Relaxed surfaces of Rh2CoZn (Fm-3m)

Miller indices refer to the conventional cell with roughly a = 5.9 Å. A slab's termination, or an adsorbate's site, needn't be the most stable one. Unless it was free, the lattice is the bulk crystal's, which may come from another functional.

A (110) slab (5 Co, 10 Rh and 5 Zn atoms, net moment 19 μB), relaxed in r2SCAN:
20
Lattice="4.2088 0 0 0 5.9522 0 0 0 22.7576" pbc="T T F"
Zn 0 2.976 7.029
Co 0 0 7.241
Rh 2.104 1.462 7.278
Rh 2.104 4.491 7.278
Co 2.104 2.976 9.229
Zn 2.104 0 9.328
Rh 0 1.506 9.269
Rh 0 4.446 9.269
Co 0 0 11.379
Rh 2.104 1.512 11.379
Zn 0 2.976 11.379
Rh 2.104 4.44 11.379
Zn 2.104 0 13.429
Rh 0 1.506 13.488
Co 2.104 2.976 13.528
Rh 0 4.446 13.488
Co 0 0 15.516
Rh 2.104 1.462 15.479
Rh 2.104 4.491 15.479
Zn 0 2.976 15.729

A (110) slab with O added as an adsorbate (10 Co, 1 O, 20 Rh and 10 Zn atoms, net moment 39.2 μB), relaxed in r2SCAN with the first 24 atoms held:
41
Lattice="4.2088 5.9522 0 -4.2088 5.9522 0 0 0 22.7576" pbc="T T F"
Zn 0 2.976 5.779
Zn 0 8.928 5.779
Co 0 0 5.991
Rh -2.104 4.491 6.028
Rh 2.104 4.491 6.028
Co 0 5.952 5.991
Rh -2.104 7.414 6.028
Rh 2.104 7.414 6.028
Rh 0 1.506 8.019
Co -2.104 2.976 7.979
Co 2.104 2.976 7.979
Rh 0 4.446 8.019
Rh 0 7.459 8.019
Rh 0 10.398 8.019
Zn -2.104 5.952 8.078
Zn 2.104 5.952 8.078
Co 0 0 10.129
Zn 0 2.976 10.129
Rh -2.104 4.44 10.129
Rh 2.104 4.44 10.129
Co 0 5.952 10.129
Rh -2.104 7.464 10.129
Rh 2.104 7.464 10.129
Zn 0 8.928 10.129
Rh 0.008 1.492 12.229
Rh 0.016 4.422 12.246
Zn -2.081 5.963 12.166
Zn 2.098 5.971 12.187
Rh 0.004 7.475 12.248
Rh 0.02 10.428 12.239
Co -2.098 8.927 12.259
Co 2.11 8.912 12.274
Rh -2.079 4.518 14.202
Rh 2.162 4.474 14.21
Rh -2.016 7.425 14.225
Co 0.057 5.938 14.263
Rh 2.096 7.423 14.273
Co -4.143 5.889 14.387
Zn 0.051 8.951 14.474
Zn 0.064 3.095 14.568
O -0.376 1.379 15.413

A (110) slab with O added as an adsorbate (10 Co, 1 O, 20 Rh and 10 Zn atoms, net moment 37.5 μB), relaxed in r2SCAN with the first 24 atoms held:
41
Lattice="4.2088 5.9522 0 -4.2088 5.9522 0 0 0 22.7576" pbc="T T F"
Zn 0 2.976 5.779
Zn 0 8.928 5.779
Co 0 0 5.991
Rh -2.104 4.491 6.028
Rh 2.104 4.491 6.028
Co 0 5.952 5.991
Rh -2.104 7.414 6.028
Rh 2.104 7.414 6.028
Rh 0 1.506 8.019
Co -2.104 2.976 7.979
Co 2.104 2.976 7.979
Rh 0 4.446 8.019
Rh 0 7.459 8.019
Rh 0 10.398 8.019
Zn -2.104 5.952 8.078
Zn 2.104 5.952 8.078
Co 0 0 10.129
Zn 0 2.976 10.129
Rh -2.104 4.44 10.129
Rh 2.104 4.44 10.129
Co 0 5.952 10.129
Rh -2.104 7.464 10.129
Rh 2.104 7.464 10.129
Zn 0 8.928 10.129
Rh 0.022 1.515 12.23
Rh -0.005 4.457 12.249
Zn -2.106 5.952 12.194
Zn 2.11 5.952 12.184
Rh -0.005 7.447 12.249
Rh 0.022 10.39 12.23
Co 2.107 2.982 12.251
Co 2.107 8.922 12.251
Rh 2.1 4.462 14.218
Co 4.15 5.952 14.233
Rh 2.1 7.442 14.218
Rh -2.098 4.497 14.304
Rh -2.098 7.407 14.304
Zn 0.012 2.942 14.445
Co 0.085 5.952 14.363
Zn 0.012 8.962 14.445
O -1.377 5.952 15.474

A (110) slab (10 Co, 20 Rh and 10 Zn atoms, net moment 38.2 μB), relaxed in r2SCAN with the first 24 atoms held:
40
Lattice="4.2088 5.9522 0 -4.2088 5.9522 0 0 0 22.7576" pbc="T T F"
Zn 0 2.976 5.779
Zn 0 8.928 5.779
Co 0 0 5.991
Rh -2.104 4.491 6.028
Rh 2.104 4.491 6.028
Co 0 5.952 5.991
Rh -2.104 7.414 6.028
Rh 2.104 7.414 6.028
Rh 0 1.506 8.019
Co -2.104 2.976 7.979
Co 2.104 2.976 7.979
Rh 0 4.446 8.019
Rh 0 7.459 8.019
Rh 0 10.398 8.019
Zn -2.104 5.952 8.078
Zn 2.104 5.952 8.078
Co 0 0 10.129
Zn 0 2.976 10.129
Rh -2.104 4.44 10.129
Rh 2.104 4.44 10.129
Co 0 5.952 10.129
Rh -2.104 7.464 10.129
Rh 2.104 7.464 10.129
Zn 0 8.928 10.129
Rh -0.005 1.507 12.242
Rh -0.005 4.445 12.241
Zn -2.109 5.952 12.18
Zn 2.099 5.953 12.18
Rh -0.005 7.459 12.241
Rh -0.006 10.4 12.24
Co 2.1 2.976 12.278
Co 2.101 8.928 12.277
Rh -2.125 4.49 14.229
Rh 2.085 4.492 14.229
Rh -2.124 7.416 14.231
Rh 2.084 7.415 14.229
Co -0.021 5.951 14.267
Co 4.188 5.955 14.268
Zn -0.02 2.978 14.485
Zn -0.02 8.93 14.484
